Relaxed surfaces of Ti3Cu4Sn4 (I-42m)

Miller indices refer to the conventional cell with roughly a = 6.0 Å, c = 23.9 Å. A slab's termination, or an adsorbate's site, needn't be the most stable one. Unless it was free, the lattice is the bulk crystal's, which may come from another functional.

A (001) slab (8 Cu, 8 Sn and 6 Ti atoms), relaxed in r2SCAN with the first 9 atoms held:
22
Lattice="5.9729 0 0 0 5.9729 0 0 0 26.6448" pbc="T T F"
Sn 2.986 0 11.816
Sn 0 2.986 11.816
Ti 2.986 2.986 11.812
Cu 4.424 1.549 13.332
Cu 1.549 4.424 13.332
Sn 0 0 14.663
Ti 2.986 0 14.801
Ti 0 2.986 14.801
Sn 2.986 2.986 14.938
Cu 1.472 4.501 7.542
Sn 3.06 2.913 8.632
Sn 5.918 0.055 8.799
Ti 3.053 0.056 8.916
Ti 5.917 2.92 8.916
Cu 1.527 1.526 10.312
Cu 4.447 4.446 10.312
Cu 1.402 1.46 16.349
Cu 4.513 4.571 16.349
Cu 1.476 4.497 16.543
Ti 5.9 0.073 17.884
Sn 3.012 0.121 17.996
Sn 5.852 2.961 17.996

A (101) slab (32 Cu, 32 Sn and 24 Ti atoms), relaxed in r2SCAN:
88
Lattice="5.9729 0 0 0 24.625 0 0 0 26.2891" pbc="T T F"
Cu 4.702 7.487 7.819
Cu 1.722 19.88 7.871
Sn 2.706 3.085 8.081
Sn 5.571 15.537 8.07
Sn 4.88 1.135 8.232
Cu 1.649 10.785 8.4
Cu 4.502 23.007 8.466
Sn 0.207 5.605 8.666
Sn 3.139 17.932 8.713
Ti 1.479 13.565 8.812
Ti 3.085 5.788 8.878
Ti 0.077 18.157 8.904
Cu 4.305 13.45 9.066
Cu 1.355 1.187 9.186
Sn 3.014 8.748 9.275
Sn 0.011 21.076 9.374
Ti 0.101 8.697 9.6
Ti 3.048 21.062 9.682
Cu 4.537 3.923 9.869
Cu 1.466 16.245 9.855
Sn 5.818 11.588 10.074
Sn 2.846 23.935 10.181
Ti 2.914 11.595 10.289
Ti 5.896 23.917 10.342
Cu 1.561 6.926 10.576
Cu 4.496 19.246 10.614
Ti 5.908 14.456 10.924
Ti 3.011 2.132 10.966
Sn 2.937 14.497 11.074
Sn 5.947 2.154 11.188
Cu 4.416 9.735 11.268
Cu 1.418 22.079 11.362
Ti 0.084 5.085 11.654
Sn 3.086 5.166 11.706
Ti 2.981 17.442 11.701
Sn 0.029 17.469 11.711
Cu 1.359 12.635 11.965
Cu 4.378 0.293 12.099
Sn 5.962 7.967 12.38
Sn 2.965 20.287 12.452
Cu 4.513 15.616 12.74
Cu 1.634 3.328 12.76
Sn 2.926 10.876 13.094
Ti 5.876 10.861 13.087
Ti 2.889 23.179 13.202
Sn 5.912 23.164 13.195
Cu 4.621 6.087 13.53
Cu 1.527 18.424 13.549
Sn 5.951 13.753 13.837
Sn 2.976 1.448 13.909
Cu 1.391 9.122 14.19
Cu 4.346 21.405 14.324
Sn 0.099 4.249 14.583
Ti 3.07 4.33 14.635
Sn 3.015 16.571 14.578
Ti 5.968 16.598 14.588
Cu 4.404 11.961 14.927
Cu 1.43 24.305 15.022
Sn 2.961 7.261 15.101
Sn 5.923 19.543 15.215
Ti 0.025 7.283 15.323
Ti 2.922 19.584 15.365
Cu 4.547 2.489 15.713
Cu 1.509 14.794 15.675
Ti 2.91 10.123 15.947
Ti 5.901 22.445 16
Sn 5.832 10.105 16.108
Sn 2.832 22.451 16.215
Cu 1.551 5.492 16.42
Cu 4.452 17.795 16.434
Ti 0.061 12.978 16.607
Ti 3.088 0.718 16.69
Sn 2.997 12.964 16.915
Sn 0.028 0.667 17.014
Cu 4.342 8.228 17.103
Cu 1.319 20.59 17.223
Ti 0.098 3.627 17.411
Ti 3.063 15.883 17.386
Ti 4.465 20.475 17.477
Sn 3.193 3.81 17.623
Sn 0.153 16.108 17.576
Cu 1.516 11.033 17.823
Cu 4.636 23.255 17.889
Sn 1.894 8.28 18.057
Sn 5.692 6.33 18.208
Sn 2.584 18.503 18.219
Cu 4.708 14.16 18.418
Cu 1.716 1.928 18.47

A (001) slab (8 Cu, 8 Sn and 6 Ti atoms), relaxed in r2SCAN with the first 11 atoms held:
22
Lattice="5.9729 0 0 0 5.9729 0 0 0 25.1391" pbc="T T F"
Cu 1.508 1.508 10.307
Cu 4.465 4.465 10.307
Sn 2.986 0 11.816
Sn 0 2.986 11.816
Ti 2.986 2.986 11.812
Cu 4.424 1.549 13.332
Cu 1.549 4.424 13.332
Sn 0 0 14.663
Ti 2.986 0 14.801
Ti 0 2.986 14.801
Sn 2.986 2.986 14.938
Cu 4.514 1.459 7.349
Cu 1.459 4.514 7.349
Sn 2.986 2.986 8.665
Sn 0 0 8.826
Ti 2.986 0 8.92
Ti 0 2.986 8.92
Cu 1.43 1.43 16.287
Cu 4.543 4.543 16.287
Ti 0 0 17.763
Sn 2.986 0 17.862
Sn 0 2.986 17.862

A (112) slab (24 Cu, 24 Sn and 18 Ti atoms), relaxed in r2SCAN with the first 24 atoms held:
66
Lattice="8.447 0 0 0 12.6695 0 0 0 26.6457" pbc="T T F"
Cu 2.033 2.838 11.332
Cu 6.414 2.838 11.332
Sn 4.223 4.093 11.776
Ti 2.112 10.558 11.822
Ti 6.335 10.558 11.822
Sn 0 4.352 11.867
Cu 4.223 11.944 12.334
Cu 0 11.958 12.295
Sn 2.112 0.705 12.817
Sn 6.335 0.705 12.817
Ti 4.223 7.04 12.818
Cu 2.133 8.46 13.32
Cu 6.314 8.46 13.32
Ti 2.112 3.519 13.813
Ti 6.335 3.519 13.813
Sn 0 9.854 13.813
Sn 4.223 9.854 13.813
Cu 4.223 4.93 14.228
Cu 0 4.877 14.377
Sn 2.112 6.333 14.808
Sn 6.335 6.333 14.808
Ti 4.223 12.667 14.807
Cu 2.191 1.43 15.314
Cu 6.256 1.43 15.314
Cu 6.399 4.705 7.359
Sn 0.241 5.649 7.836
Sn 4.035 5.294 7.915
Cu 0.041 0.866 8.491
Sn 6.457 2.439 8.586
Sn 1.915 2.607 8.59
Ti 0.026 8.289 8.931
Cu 2.005 9.825 9.381
Cu 6.455 9.826 9.374
Sn 0.007 11.277 9.647
Ti 6.349 5.017 9.849
Sn 4.223 10.837 9.763
Cu 4.194 2.167 9.906
Ti 2.12 5.031 9.863
Ti 2.431 0.183 9.983
Ti 6.02 0.153 10.017
Cu 4.241 6.302 10.373
Cu 8.437 6.367 10.372
Sn 2.136 7.748 10.847
Sn 6.323 7.747 10.836
Ti 0.006 1.431 10.897
Sn 0 2.793 15.684
Ti 2.027 9.168 15.823
Ti 6.42 9.168 15.821
Sn 4.223 2.978 15.905
Cu 4.223 10.444 16.275
Cu 0 10.633 16.436
Ti 0 5.545 16.863
Ti 0 0.483 17.044
Sn 2.329 11.872 17.06
Sn 6.118 11.872 17.059
Cu 2.049 6.972 17.359
Cu 6.398 6.973 17.359
Sn 4.224 8.14 17.401
Sn 0 8.366 17.677
Ti 2.089 1.999 17.754
Ti 6.358 1.999 17.753
Cu 4.223 0.675 18.201
Cu 0 3.291 18.209
Cu 4.223 3.157 18.534
Sn 2.219 4.731 18.506
Sn 6.227 4.731 18.505

A (211) slab (32 Cu, 32 Sn and 24 Ti atoms), relaxed in r2SCAN with the first 33 atoms held:
88
Lattice="12.6695 0 0 -4.2238 12.6703 0 0 0 25.1761" pbc="T T F"
Ti 10.558 4.927 10.684
Sn 8.446 11.262 10.684
Cu 5.608 5.363 10.921
Sn 0.705 5.866 11.015
Ti -1.41 12.2 11.015
Cu 6.355 12.656 11.176
Ti 3.519 6.804 11.347
Sn 5.76 0.512 11.362
Cu -1.422 7.262 11.531
Sn 6.333 7.743 11.679
Cu 3.568 1.814 11.823
Sn 11.262 2.346 12.011
Ti 9.15 8.681 12.011
Cu 4.2 9.17 12.1
Sn -0.703 9.62 12.343
Cu 9.157 3.778 12.517
Sn 4.093 4.18 12.659
Ti 2.111 10.559 12.675
Cu -2.83 11.03 12.819
Ti 7.04 5.163 13.007
Sn 4.925 11.497 13.006
Cu 2.108 5.709 13.2
Sn 9.854 6.1 13.338
Ti 7.742 12.436 13.338
Cu 7.016 0.201 13.576
Sn 2.113 0.704 13.67
Ti -0.003 7.038 13.67
Cu 7.763 7.494 13.831
Ti 4.927 1.642 14.002
Sn 2.944 8.021 14.017
Cu -0.014 2.1 14.186
Sn 7.741 2.581 14.334
Cu 0.752 9.323 14.477
Sn 5.352 1.341 7.429
Sn 6.76 9.687 7.539
Sn -1.064 3.69 7.744
Cu 3.59 3.085 7.885
Cu 4.336 10.356 8.233
Sn -0.568 11.265 8.17
Ti -3.176 9.99 8.296
Cu 9.462 4.97 8.506
Sn 4.342 5.441 8.475
Ti 1.505 4.528 8.567
Sn 9.246 0.055 8.742
Ti 2.228 11.967 8.835
Cu -2.81 12.408 8.86
Ti 5.118 7.948 9.106
Ti 11.965 1.101 9.206
Cu 2.327 6.892 9.201
Sn 9.813 7.409 9.262
Cu 7.181 1.652 9.436
Ti 9.808 2.531 9.552
Sn 2.092 2.052 9.724
Cu 7.706 8.884 9.835
Cu -1.084 9.215 9.775
Sn 2.692 9.318 9.939
Ti 4.97 2.97 9.987
Cu -0.063 3.489 10.161
Sn 7.691 4.069 10.335
Ti 5.652 10.35 10.414
Cu 0.687 10.823 10.514
Ti 10.556 3.489 14.715
Sn 8.489 9.894 14.666
Cu 5.639 3.997 14.801
Sn 0.67 4.504 15.005
Cu 6.335 11.262 15.138
Ti 3.606 5.443 15.25
Sn 1.26 11.73 15.397
Cu -1.454 5.878 15.539
Ti 4.301 12.623 15.574
Sn 6.432 6.287 15.774
Cu 3.508 0.569 15.864
Ti 9.175 7.284 15.926
Sn 11.269 0.993 16.141
Ti 1.357 1.927 16.254
Cu 4.259 7.705 16.285
Cu 9.112 2.33 16.5
Sn -0.714 8.28 16.469
Ti 2.111 9.176 16.509
Sn 4.143 2.917 16.606
Cu 7.131 8.657 16.77
Cu -3.062 9.488 16.98
Cu 2.17 4.454 17.079
Sn 9.25 4.789 17.063
Sn 4.955 10.088 17.16
Ti 7.618 11.151 17.233
Sn -2.431 11.942 17.185
Cu 2.88 11.538 17.397
